Relaxed structures from a DFT study of interstitial H in amorphous InGaZnO4 of low density (4.75 g/cm³)

They can include metastable forms and reference structures, such as a clean host or a free molecule. Learned potentials proposed many of the starting structures, and made any amorphous part.

A periodic cell (24 Ga, 1 H, 24 In, 96 O and 24 Zn atoms, charge +1), relaxed in r2SCAN:
169
Lattice="13.9141 0 0 0 13.9141 0 0 0 13.9141" pbc="T T T"
Zn 7.746 13.718 0.001
O 12.038 2.213 0.063
Zn 4.783 1.424 0.348
O 3.739 5.891 0.321
O 11.041 8.854 0.257
O 6.677 9.139 0.397
Zn 2.24 9.841 0.389
O 6.801 1.519 0.508
In 7.426 7.245 0.474
O 6.522 12.329 0.486
In 11.152 10.973 0.686
O 4.012 13.601 0.669
In 13.264 8.443 0.8
O 0.335 5.561 0.937
O 1.433 8.206 0.93
O 9.057 11.218 0.975
O 13.155 10.511 1.152
Zn 9.349 4.845 1.268
O 11.291 4.383 1.429
Zn 2.141 6.444 1.393
H 5.227 6.435 1.547
Zn 5.21 9.456 1.471
O 4.881 3.203 1.567
Ga 5.24 12.748 1.719
O 8.926 6.634 1.784
Zn 10.363 7.914 1.94
O 11.157 0.457 2.04
Zn 6.674 2.569 2.124
O 5.96 6.823 2.072
O 2.158 10.879 2.146
Zn 12.763 5.515 2.154
In 11.619 2.469 2.345
O 12.233 7.454 2.358
O 8.029 4.059 2.473
O 4.977 11.09 2.713
O 4.065 8.596 2.75
Ga 9.156 10.976 2.793
In 0.232 11.214 2.821
O 10.929 11.619 2.831
Zn 4.096 4.108 3.051
O 2.874 5.722 3.096
O 9.5 9.21 3.108
Zn 7.38 5.816 3.15
O 13.367 2.468 3.424
Ga 3.34 10.183 3.362
O 13.535 13.088 3.368
Ga 11.652 13.187 3.363
O 5.728 13.495 3.35
O 10.167 2.599 3.931
O 7.025 2.054 3.962
O 12.513 5.251 4.043
In 4.612 7.039 4.014
O 7.943 11.534 4.042
Ga 8.459 3.231 4.093
Ga 6.136 11.821 4.069
O 5.596 5.171 4.222
Zn 12.569 7.182 4.37
O 3.92 2.866 4.573
Ga 1.79 5.833 4.645
O 8.169 6.842 4.558
O 0.671 7.294 4.606
O 13.883 10.198 4.592
In 13.686 0.841 4.781
In 5.32 1.247 4.807
Ga 13.244 3.79 4.798
O 11.704 0.084 5.011
In 9.391 8.4 4.982
O 2.836 9.706 5.032
O 1.079 4.259 5.191
Ga 1.155 8.943 5.227
O 8.257 4.204 5.619
O 11.336 8.031 5.56
O 5.451 11.065 5.595
O 3.318 6.168 5.673
O 1.463 1.106 5.803
In 10.744 1.767 5.773
Zn 2.214 2.814 5.825
O 4.308 13.709 5.83
O 5.653 7.534 5.882
O 12.605 2.587 6.033
In 4.644 4.367 5.988
Zn 8.389 11.462 6.006
In 7.315 6.102 6.24
Zn 13.869 11.414 6.196
O 8.151 9.5 6.286
O 1.623 12.163 6.499
O 5.752 2.052 6.823
In 5.968 9.388 6.772
O 9.822 12.371 6.83
Ga 5.331 12.562 6.812
Zn 2.57 13.806 6.801
O 9.074 1.504 6.881
O 7.117 12.809 6.854
In 7.556 2.981 7.116
Zn 11.912 8.952 7.091
O 1.154 9.078 7.066
Zn 3.939 7.219 7.151
O 12.468 10.812 7.202
O 3.32 3.441 7.316
In 2.735 10.608 7.293
O 6.111 4.841 7.431
O 4.065 9.068 7.721
O 8.566 6.793 7.817
In 8.66 13.684 7.993
Ga 4.381 2.198 8.141
O 4.207 11.916 8.101
Zn 8.557 8.745 8.183
O 10.316 9.396 8.447
In 10.96 11.543 8.352
O 3.459 0.678 8.523
O 8.6 3.738 8.705
O 6.816 9.468 8.703
O 12.835 8.447 8.834
Ga 0.615 9.095 8.828
O 4.066 6.553 8.923
Ga 8.642 5.539 9.146
O 1.507 10.715 9.229
O 7.768 0.789 9.608
O 5.214 2.972 9.633
In 5.296 5.127 9.635
O 9.837 12.826 9.576
Zn 3.579 8.154 9.796
O 6.184 12.225 9.818
In 4.24 13.198 9.83
Ga 11.5 9.131 9.902
Ga 5.987 10.421 9.993
Zn 8.121 2.58 10.076
O 1.578 8.119 10.059
O 7.163 5.764 10.254
O 11.649 10.886 10.35
O 4.131 10.009 10.486
O 9.796 5.286 10.576
Ga 2.355 10.761 10.837
Ga 7.121 13.462 10.812
O 11.049 7.945 11.186
O 5.497 0.414 11.257
Ga 5.481 2.271 11.333
Zn 11.316 6.081 11.299
In 10.125 11.933 11.422
O 3.079 12.389 11.394
O 4.579 5.062 11.649
O 7.23 3.015 11.705
O 6.375 9.987 11.761
O 3.842 7.908 11.935
Ga 1.163 8.107 11.852
In 8.189 5.279 12.015
O 8.102 12.617 12.097
O 1.595 6.244 12.174
Ga 4.707 9.452 12.298
O 1.65 9.857 12.308
O 9.342 10.161 12.251
Ga 3.424 6.214 12.432
O 12.379 5.008 12.483
Ga 10.041 8.526 12.612
O 13.452 7.679 12.721
O 4.442 2.56 12.782
O 8.821 7.19 12.821
Ga 0.016 5.88 13.101
Zn 3.804 12.397 13.142
O 11.319 12.444 13.107
Zn 8.202 2.477 13.339
O 9.511 4.024 13.328
In 7.612 10.787 13.331
O 9.223 0.883 13.374
Ga 11.379 3.836 13.516
In 5.082 4.341 13.668
O 6.922 5.308 13.684
O 4.078 10.437 13.748
In 11.104 0.397 13.876

A periodic cell (24 Ga, 1 H, 24 In, 96 O and 24 Zn atoms, charge +1), relaxed in HSE06:
169
Lattice="13.9141 0 0 0 13.9141 0 0 0 13.9141" pbc="T T T"
O 12.047 2.21 0.026
Zn 7.751 13.719 0.011
Zn 4.779 1.438 0.347
O 3.715 5.869 0.308
O 11.035 8.87 0.251
O 6.687 9.134 0.395
Zn 2.231 9.819 0.395
O 6.8 1.521 0.508
In 7.422 7.241 0.458
O 6.544 12.318 0.51
In 11.152 10.979 0.686
O 4.026 13.599 0.665
In 13.256 8.449 0.809
O 0.324 5.533 0.926
O 1.413 8.194 0.946
O 9.062 11.184 0.975
O 13.142 10.506 1.175
Zn 9.357 4.849 1.267
O 11.292 4.355 1.421
Zn 2.119 6.416 1.392
Zn 5.236 9.466 1.486
O 4.881 3.221 1.556
H 5.249 6.416 1.558
Ga 5.249 12.752 1.721
O 8.924 6.642 1.762
Zn 10.356 7.934 1.936
O 11.194 0.471 2.017
Zn 6.672 2.586 2.115
Zn 12.749 5.514 2.147
O 5.976 6.821 2.065
O 2.155 10.868 2.151
In 11.628 2.467 2.343
O 12.228 7.45 2.347
O 8.039 4.063 2.476
O 4.979 11.098 2.719
O 4.1 8.602 2.778
Ga 9.161 10.979 2.794
In 0.241 11.221 2.821
O 10.919 11.65 2.811
Zn 4.088 4.11 3.051
O 2.865 5.728 3.109
Zn 7.395 5.829 3.149
O 9.518 9.221 3.133
Ga 11.666 13.201 3.343
O 13.364 2.478 3.426
Ga 3.346 10.182 3.361
O 13.546 13.092 3.355
O 5.724 13.496 3.353
O 10.168 2.58 3.924
O 7.021 2.052 3.954
O 12.517 5.25 4.042
In 4.616 7.039 4.025
O 7.948 11.543 4.039
Ga 8.462 3.218 4.083
Ga 6.143 11.83 4.068
O 5.587 5.184 4.222
Zn 12.564 7.176 4.377
O 3.935 2.871 4.578
O 8.188 6.834 4.573
O 0.673 7.304 4.633
O 13.897 10.217 4.589
Ga 1.793 5.846 4.661
In 13.697 0.851 4.757
In 5.325 1.257 4.814
Ga 13.247 3.799 4.805
O 11.725 0.103 4.988
In 9.388 8.4 4.989
O 2.828 9.726 5.025
O 1.078 4.271 5.196
Ga 1.16 8.958 5.23
O 8.252 4.192 5.604
O 11.325 8.03 5.565
O 5.489 11.08 5.606
O 3.327 6.177 5.676
O 1.461 1.105 5.782
In 10.756 1.767 5.764
Zn 2.211 2.819 5.829
O 4.332 13.72 5.837
O 5.669 7.544 5.877
O 12.598 2.6 6.03
In 4.644 4.377 5.983
Zn 8.386 11.472 6.015
In 7.317 6.097 6.236
Zn 13.868 11.405 6.21
O 8.158 9.499 6.286
O 1.618 12.16 6.537
O 5.77 2.052 6.829
In 5.974 9.393 6.767
Ga 5.345 12.57 6.823
Zn 2.573 13.804 6.79
O 9.102 1.505 6.885
O 9.83 12.359 6.854
O 7.129 12.811 6.897
In 7.57 2.974 7.096
Zn 11.895 8.949 7.105
O 1.157 9.092 7.068
Zn 3.956 7.234 7.155
O 12.464 10.808 7.22
O 3.334 3.44 7.304
In 2.735 10.617 7.315
O 6.11 4.845 7.407
O 4.075 9.09 7.694
O 8.549 6.78 7.823
In 8.693 13.687 7.998
Ga 4.392 2.204 8.138
O 4.199 11.94 8.098
Zn 8.551 8.739 8.185
In 10.97 11.539 8.369
O 3.469 0.689 8.528
O 10.31 9.396 8.464
O 8.581 3.725 8.697
O 6.81 9.481 8.698
O 12.831 8.443 8.844
Ga 0.61 9.086 8.823
O 4.082 6.56 8.923
Ga 8.623 5.52 9.14
O 1.502 10.697 9.24
O 7.79 0.76 9.611
O 5.205 2.987 9.631
In 5.285 5.128 9.645
O 9.877 12.835 9.586
Zn 3.558 8.127 9.831
O 6.147 12.214 9.847
In 4.223 13.205 9.832
Ga 11.496 9.126 9.908
Ga 5.975 10.41 9.998
Zn 8.134 2.554 10.07
O 1.557 8.107 10.063
O 7.153 5.74 10.255
O 11.641 10.875 10.363
O 4.117 9.994 10.491
O 9.78 5.281 10.567
Ga 2.346 10.756 10.843
Ga 7.108 13.45 10.808
O 5.493 0.426 11.228
O 11.052 7.94 11.193
Ga 5.483 2.275 11.322
Zn 11.312 6.07 11.267
In 10.124 11.929 11.424
O 3.066 12.385 11.388
O 4.548 5.059 11.641
O 7.235 3.002 11.69
O 6.361 9.985 11.767
O 3.85 7.896 11.945
Ga 1.132 8.104 11.85
In 8.189 5.288 12.011
O 8.095 12.616 12.094
O 1.574 6.248 12.169
O 9.33 10.161 12.24
Ga 4.696 9.448 12.298
O 1.639 9.844 12.304
Ga 3.4 6.208 12.429
O 12.372 5.003 12.471
Ga 10.037 8.531 12.608
O 13.445 7.675 12.744
O 4.452 2.567 12.772
O 8.815 7.195 12.812
Ga 0.003 5.871 13.098
O 11.306 12.447 13.112
Zn 3.767 12.387 13.153
Zn 8.205 2.465 13.32
O 9.509 4.03 13.323
In 7.612 10.785 13.329
O 9.236 0.879 13.393
Ga 11.376 3.827 13.502
In 5.067 4.348 13.653
O 6.897 5.324 13.651
O 4.063 10.428 13.744
In 11.119 0.405 13.858

A periodic cell (24 Ga, 1 H, 24 In, 96 O and 24 Zn atoms, charge -1), relaxed in r2SCAN:
169
Lattice="13.9141 0 0 0 13.9141 0 0 0 13.9141" pbc="T T T"
O 12.047 2.241 0.068
Zn 7.776 13.725 0.135
O 11.053 8.913 0.237
Zn 4.818 1.405 0.346
O 3.543 5.829 0.315
Zn 2.197 9.847 0.257
In 7.309 7.426 0.477
O 6.555 12.321 0.534
O 6.804 1.556 0.567
O 4.034 13.579 0.624
In 13.27 8.465 0.714
H 7.623 9.308 0.656
In 11.205 11.029 0.699
O 0.172 5.527 0.878
O 1.432 8.171 0.878
O 9.154 11.471 1.002
O 13.193 10.535 1.142
Zn 9.231 4.895 1.158
Zn 4.45 7.442 1.206
O 11.205 4.387 1.431
Zn 1.889 6.346 1.437
O 4.833 3.209 1.572
O 8.952 6.709 1.682
Ga 5.161 12.59 1.692
Zn 10.36 7.983 1.929
O 11.274 0.459 2.06
Zn 6.651 2.693 2.143
Zn 12.632 5.563 2.138
O 2.197 10.795 2.071
O 6.093 6.912 2.275
O 12.241 7.52 2.334
In 11.625 2.499 2.354
O 8.048 4.118 2.505
O 4.996 10.987 2.736
O 3.759 8.213 2.825
Ga 9.195 11.063 2.803
In 0.326 11.216 2.802
Zn 3.734 3.912 2.926
O 11.001 11.616 2.897
O 2.615 5.438 3.013
Zn 7.598 6.006 3.11
O 9.494 9.281 3.105
Ga 3.447 10.003 3.18
O 5.68 13.44 3.308
O 13.387 2.522 3.438
O 13.612 13.082 3.426
Ga 11.73 13.185 3.394
O 10.159 2.57 3.911
O 7.033 2.087 3.96
O 12.52 5.307 4.045
Ga 6.119 11.76 4.03
Ga 8.469 3.276 4.101
In 4.916 7.016 4.092
O 7.959 11.59 4.051
Zn 12.629 7.256 4.343
O 3.915 2.851 4.544
O 5.947 5.222 4.541
Ga 1.832 5.834 4.649
O 8.439 6.804 4.633
O 0.732 7.308 4.59
O 0.008 10.184 4.551
In 5.339 1.213 4.737
In 13.7 0.892 4.8
Ga 13.249 3.851 4.813
O 2.904 9.776 4.934
O 11.736 0.12 5.027
In 9.446 8.503 5.009
Ga 1.263 8.966 5.151
O 1.055 4.321 5.32
O 11.407 8.121 5.536
O 3.433 6.15 5.57
O 5.552 11.074 5.642
O 8.433 4.141 5.697
O 1.477 1.15 5.825
In 10.735 1.8 5.77
O 4.333 13.726 5.825
Zn 2.205 2.868 5.879
O 12.593 2.636 6.035
In 4.743 4.298 5.973
O 5.785 7.591 5.972
Zn 8.376 11.524 6.015
Zn 13.912 11.393 6.144
In 7.378 6.037 6.197
O 8.194 9.556 6.342
O 1.643 12.186 6.497
O 5.752 2.097 6.778
Ga 5.37 12.585 6.798
Zn 2.594 13.817 6.779
O 9.115 1.499 6.94
In 6.019 9.436 6.889
O 9.83 12.384 6.866
O 7.142 12.875 6.914
O 1.155 9.138 6.994
In 7.585 2.968 7.15
Zn 4.036 7.184 7.103
Zn 11.962 9.007 7.086
In 2.776 10.619 7.242
O 12.495 10.876 7.184
O 3.362 3.473 7.317
O 6.175 4.809 7.495
O 4.067 9.048 7.693
O 8.568 6.785 7.839
Ga 4.405 2.205 8.134
O 4.25 11.914 8.072
In 8.699 13.696 8.059
Zn 8.588 8.731 8.217
In 10.998 11.57 8.367
O 3.484 0.685 8.498
O 10.341 9.425 8.46
O 8.617 3.716 8.757
O 12.855 8.502 8.813
Ga 0.658 9.103 8.781
O 6.86 9.475 8.821
O 4.078 6.548 8.894
Ga 8.614 5.533 9.161
O 1.625 10.666 9.196
In 5.3 5.125 9.623
O 9.949 12.917 9.604
O 7.75 0.77 9.66
O 5.183 2.972 9.655
Zn 3.526 8.169 9.705
In 4.258 13.181 9.794
O 1.548 8.02 9.947
Ga 11.534 9.16 9.911
O 6.173 12.175 9.921
Zn 8.118 2.568 10.121
Ga 6.009 10.361 10.172
O 7.143 5.769 10.276
O 11.669 10.916 10.358
O 9.76 5.32 10.597
O 4.178 9.86 10.556
Ga 2.412 10.724 10.857
Ga 7.09 13.455 10.882
O 11.042 7.99 11.197
O 5.462 0.426 11.271
Zn 11.273 6.127 11.299
O 3.052 12.413 11.294
Ga 5.463 2.281 11.36
In 10.152 11.979 11.439
O 7.205 3.008 11.723
O 4.609 5.144 11.678
Ga 1.29 8.068 11.791
O 6.364 9.974 11.939
O 1.481 5.984 12.014
O 3.279 7.933 12.01
In 8.155 5.348 12.051
O 8.134 12.658 12.141
O 1.442 9.922 12.207
O 9.368 10.225 12.267
Ga 3.278 6.142 12.38
O 12.301 5.004 12.45
Ga 4.697 9.219 12.495
Ga 10.006 8.565 12.617
O 13.527 7.668 12.662
O 4.465 2.62 12.825
O 8.764 7.256 12.81
Ga 13.88 5.847 13.015
Zn 3.774 12.399 13.062
O 11.39 12.489 13.093
O 9.49 4.016 13.28
Zn 8.169 2.489 13.361
In 7.65 10.809 13.41
O 9.227 0.917 13.501
Ga 11.341 3.847 13.522
O 3.905 10.537 13.549
O 5.441 7.942 13.598
In 5.111 4.426 13.707
O 7.001 5.271 13.798
In 11.123 0.414 13.904

A periodic cell (24 Ga, 1 H, 24 In, 96 O and 24 Zn atoms, charge -1), relaxed in HSE06:
169
Lattice="13.9141 0 0 0 13.9141 0 0 0 13.9141" pbc="T T T"
O 12.054 2.236 0.031
Zn 7.774 13.731 0.139
O 11.048 8.929 0.231
Zn 4.813 1.421 0.346
O 3.542 5.828 0.312
Zn 2.178 9.84 0.266
In 7.303 7.422 0.468
O 6.57 12.312 0.549
O 6.805 1.562 0.565
H 7.633 9.303 0.644
O 4.047 13.58 0.626
In 13.265 8.468 0.721
In 11.207 11.034 0.698
O 0.162 5.5 0.862
O 1.414 8.165 0.896
O 9.159 11.433 1.003
Zn 9.25 4.893 1.164
Zn 4.461 7.423 1.22
O 13.181 10.529 1.162
O 11.215 4.359 1.421
Zn 1.87 6.323 1.427
O 4.825 3.222 1.557
O 8.954 6.711 1.665
Ga 5.174 12.598 1.697
Zn 10.354 8 1.923
O 11.295 0.475 2.036
Zn 6.646 2.71 2.134
Zn 12.627 5.559 2.131
O 2.188 10.788 2.084
O 6.109 6.916 2.281
O 12.238 7.512 2.321
In 11.631 2.496 2.352
O 8.059 4.118 2.506
O 4.989 11.005 2.748
O 3.793 8.219 2.842
Ga 9.2 11.06 2.805
In 0.327 11.223 2.803
Zn 3.708 3.894 2.919
O 10.994 11.646 2.879
O 2.589 5.424 3.013
Zn 7.62 6.015 3.107
O 9.517 9.287 3.13
Ga 3.448 10.003 3.184
O 5.683 13.442 3.316
O 13.379 2.53 3.441
O 13.621 13.094 3.397
Ga 11.741 13.202 3.371
O 7.025 2.086 3.948
O 10.161 2.555 3.907
O 12.523 5.305 4.042
O 7.963 11.592 4.048
Ga 6.125 11.764 4.032
Ga 8.471 3.26 4.091
In 4.943 7.028 4.101
Zn 12.626 7.249 4.35
O 3.93 2.854 4.545
O 5.946 5.239 4.556
O 8.437 6.808 4.648
O 0.736 7.316 4.615
O 0.023 10.204 4.551
In 5.343 1.222 4.742
Ga 1.838 5.843 4.653
In 13.713 0.898 4.772
Ga 13.25 3.86 4.821
O 2.9 9.784 4.93
O 11.758 0.139 5.002
In 9.445 8.497 5.018
Ga 1.266 8.979 5.156
O 1.052 4.332 5.324
O 11.398 8.119 5.543
O 3.444 6.154 5.564
O 8.424 4.13 5.682
O 5.587 11.086 5.655
O 1.474 1.151 5.805
In 10.749 1.799 5.762
O 4.357 13.737 5.83
Zn 2.193 2.876 5.894
O 12.585 2.649 6.032
In 4.746 4.303 5.967
O 5.793 7.605 5.972
Zn 8.373 11.528 6.022
In 7.376 6.03 6.195
Zn 0.001 11.373 6.171
O 8.202 9.552 6.344
O 1.642 12.18 6.532
O 5.768 2.101 6.783
Ga 5.384 12.594 6.807
Zn 2.597 13.816 6.765
O 9.139 1.501 6.937
In 6.021 9.441 6.891
O 9.836 12.372 6.884
O 7.154 12.877 6.946
O 1.151 9.157 6.999
In 7.598 2.964 7.135
Zn 4.046 7.192 7.102
Zn 11.945 9.001 7.103
O 12.487 10.869 7.204
O 3.376 3.472 7.305
In 2.775 10.628 7.274
O 6.175 4.809 7.482
O 4.07 9.061 7.679
O 8.55 6.772 7.845
Ga 4.415 2.211 8.132
O 4.247 11.935 8.07
In 8.729 13.699 8.055
Zn 8.581 8.723 8.219
In 11.001 11.562 8.381
O 3.498 0.693 8.499
O 10.335 9.42 8.48
O 8.606 3.703 8.749
O 12.852 8.497 8.828
Ga 0.654 9.093 8.783
O 6.85 9.483 8.818
O 4.096 6.553 8.893
Ga 8.595 5.514 9.157
O 1.623 10.649 9.211
In 5.292 5.126 9.63
O 9.972 12.915 9.608
O 7.774 0.746 9.654
O 5.169 2.988 9.655
Zn 3.512 8.156 9.718
In 4.244 13.188 9.797
Ga 11.531 9.156 9.922
O 6.142 12.167 9.939
O 1.537 8.012 9.953
Zn 8.146 2.54 10.117
Ga 5.996 10.354 10.178
O 7.135 5.744 10.282
O 11.66 10.909 10.366
O 9.744 5.316 10.589
O 4.169 9.849 10.563
Ga 2.407 10.721 10.869
Ga 7.084 13.444 10.868
O 5.465 0.433 11.239
O 11.045 7.986 11.208
Ga 5.471 2.281 11.347
Zn 11.271 6.116 11.265
O 3.041 12.415 11.288
In 10.151 11.977 11.44
O 7.214 2.983 11.706
O 4.586 5.148 11.675
Ga 1.279 8.067 11.796
O 6.349 9.981 11.945
O 1.471 5.978 12.014
O 3.266 7.931 12.023
In 8.158 5.36 12.052
O 8.129 12.659 12.132
O 1.429 9.918 12.206
O 9.357 10.226 12.253
O 12.295 5 12.435
Ga 3.261 6.141 12.383
Ga 4.688 9.223 12.506
Ga 9.999 8.571 12.616
O 13.532 7.663 12.683
O 4.475 2.624 12.81
O 8.756 7.261 12.805
Ga 13.87 5.837 13.008
Zn 3.74 12.402 13.071
O 11.375 12.493 13.099
Zn 8.174 2.481 13.345
O 9.491 4.023 13.281
In 7.65 10.81 13.403
O 9.236 0.913 13.509
Ga 11.343 3.838 13.505
O 3.876 10.538 13.539
O 5.438 7.959 13.613
In 5.099 4.428 13.688
O 6.978 5.277 13.768
In 11.131 0.424 13.886

A periodic cell (24 Ga, 24 In, 96 O and 24 Zn atoms), relaxed in r2SCAN:
168
Lattice="13.9141 0 0 0 13.9141 0 0 0 13.9141" pbc="T T T"
O 12.053 2.258 0.024
Zn 7.69 13.878 0.113
O 11.059 8.834 0.23
O 3.674 5.976 0.335
Zn 2.229 9.925 0.276
Zn 4.775 1.463 0.366
O 6.768 1.672 0.538
In 7.311 7.263 0.533
O 6.634 12.381 0.586
O 4.059 13.619 0.629
In 13.286 8.481 0.717
In 11.08 10.939 0.697
O 1.464 8.224 0.843
O 0.266 5.557 0.873
O 8.931 10.729 1.014
Zn 9.335 4.899 1.243
Zn 4.526 7.577 1.229
O 13.093 10.525 1.19
O 11.28 4.416 1.417
Zn 1.964 6.429 1.451
O 4.796 3.232 1.575
O 8.975 6.725 1.714
Ga 5.164 12.596 1.686
O 11.263 0.523 2.042
Zn 10.417 7.968 1.991
Zn 12.738 5.564 2.138
O 2.166 10.813 2.101
Zn 6.628 2.749 2.154
O 6.115 6.901 2.308
O 12.301 7.508 2.35
In 11.65 2.534 2.356
O 8.064 4.14 2.51
O 4.967 11.001 2.728
O 10.744 11.762 2.7
Ga 9.088 10.875 2.845
In 0.281 11.19 2.815
O 3.766 8.242 2.856
Zn 3.716 3.919 2.954
O 2.657 5.488 3.027
Zn 7.597 5.989 3.183
Ga 3.42 10.026 3.211
O 9.692 9.217 3.295
Ga 11.637 13.199 3.35
O 5.675 13.44 3.312
O 13.409 2.5 3.431
O 13.512 13.037 3.411
O 7.024 2.097 3.94
O 10.169 2.61 3.905
O 12.548 5.276 4.029
Ga 6.066 11.758 4.048
Ga 8.466 3.273 4.109
In 4.88 6.995 4.108
O 7.892 11.501 4.06
Zn 12.651 7.219 4.367
O 3.916 2.84 4.544
O 5.938 5.217 4.542
O 0.744 7.303 4.606
O 13.897 10.169 4.575
In 5.344 1.209 4.74
Ga 1.839 5.831 4.665
O 8.456 6.783 4.679
In 13.666 0.849 4.782
Ga 13.272 3.823 4.811
O 11.677 0.114 4.994
O 2.88 9.787 4.962
In 9.521 8.412 5.171
Ga 1.244 8.962 5.185
O 1.074 4.303 5.306
O 3.431 6.142 5.599
O 8.409 4.137 5.703
O 11.479 8.008 5.652
O 5.508 11.063 5.658
O 1.46 1.126 5.78
In 10.73 1.814 5.759
O 4.336 13.726 5.829
Zn 2.202 2.837 5.873
O 12.602 2.605 6.022
In 4.745 4.281 5.979
O 5.773 7.581 5.978
Zn 8.368 11.494 6.008
In 7.363 6.037 6.227
Zn 13.906 11.394 6.16
O 8.205 9.536 6.378
O 1.637 12.188 6.488
O 5.747 2.118 6.779
O 9.825 12.362 6.844
Ga 5.363 12.583 6.811
Zn 2.584 13.824 6.761
O 9.107 1.502 6.919
In 6.027 9.424 6.882
O 7.139 12.863 6.886
O 1.158 9.121 7.032
Zn 4.032 7.179 7.125
In 7.588 2.968 7.172
Zn 12.045 8.963 7.151
In 2.777 10.629 7.236
O 12.506 10.847 7.206
O 3.345 3.474 7.309
O 6.168 4.813 7.512
O 4.07 9.057 7.704
O 8.586 6.81 7.839
In 8.697 13.694 8.02
Ga 4.396 2.225 8.139
O 4.245 11.919 8.09
Zn 8.591 8.753 8.267
In 10.988 11.551 8.348
O 3.474 0.703 8.482
O 10.364 9.41 8.491
O 8.653 3.742 8.752
Ga 0.697 9.112 8.832
O 6.85 9.489 8.823
O 4.107 6.588 8.931
O 12.9 8.497 8.904
Ga 8.655 5.556 9.159
O 1.625 10.703 9.2
O 7.765 0.816 9.613
In 5.327 5.148 9.625
O 9.924 12.9 9.573
O 5.174 2.999 9.66
Zn 3.6 8.255 9.679
In 4.247 13.22 9.786
O 6.184 12.236 9.882
O 1.645 8.091 10.018
Ga 11.552 9.178 9.953
Zn 8.144 2.6 10.12
Ga 5.987 10.428 10.121
O 7.175 5.793 10.268
O 11.686 10.943 10.366
O 9.792 5.364 10.611
O 4.187 9.944 10.56
Ga 7.098 13.518 10.834
Ga 2.416 10.774 10.854
O 11.012 8.002 11.217
O 5.471 0.458 11.267
Zn 11.334 6.15 11.292
O 3.018 12.483 11.278
Ga 5.469 2.311 11.362
In 10.16 11.993 11.406
O 7.216 3.037 11.712
O 4.659 5.197 11.697
Ga 1.348 8.13 11.855
O 6.378 10.066 11.899
In 8.179 5.379 12.04
O 1.568 6.103 12.061
O 3.43 8.036 12.139
O 8.144 12.744 12.115
O 1.485 9.977 12.238
O 9.351 10.244 12.238
O 12.367 5.035 12.443
Ga 3.363 6.233 12.393
Ga 9.976 8.578 12.63
Ga 4.75 9.358 12.561
O 13.549 7.707 12.658
O 4.433 2.642 12.806
O 8.659 7.339 12.827
Ga 0.02 5.897 13.021
Zn 3.719 12.52 13.036
O 11.211 12.47 13.183
O 9.523 4.101 13.304
In 7.625 10.959 13.282
Zn 8.182 2.593 13.372
O 9.2 0.992 13.527
Ga 11.382 3.879 13.499
O 3.921 10.679 13.573
In 5.086 4.42 13.713
O 6.979 5.25 13.765
In 11.096 0.453 13.902
O 5.698 8.433 13.901
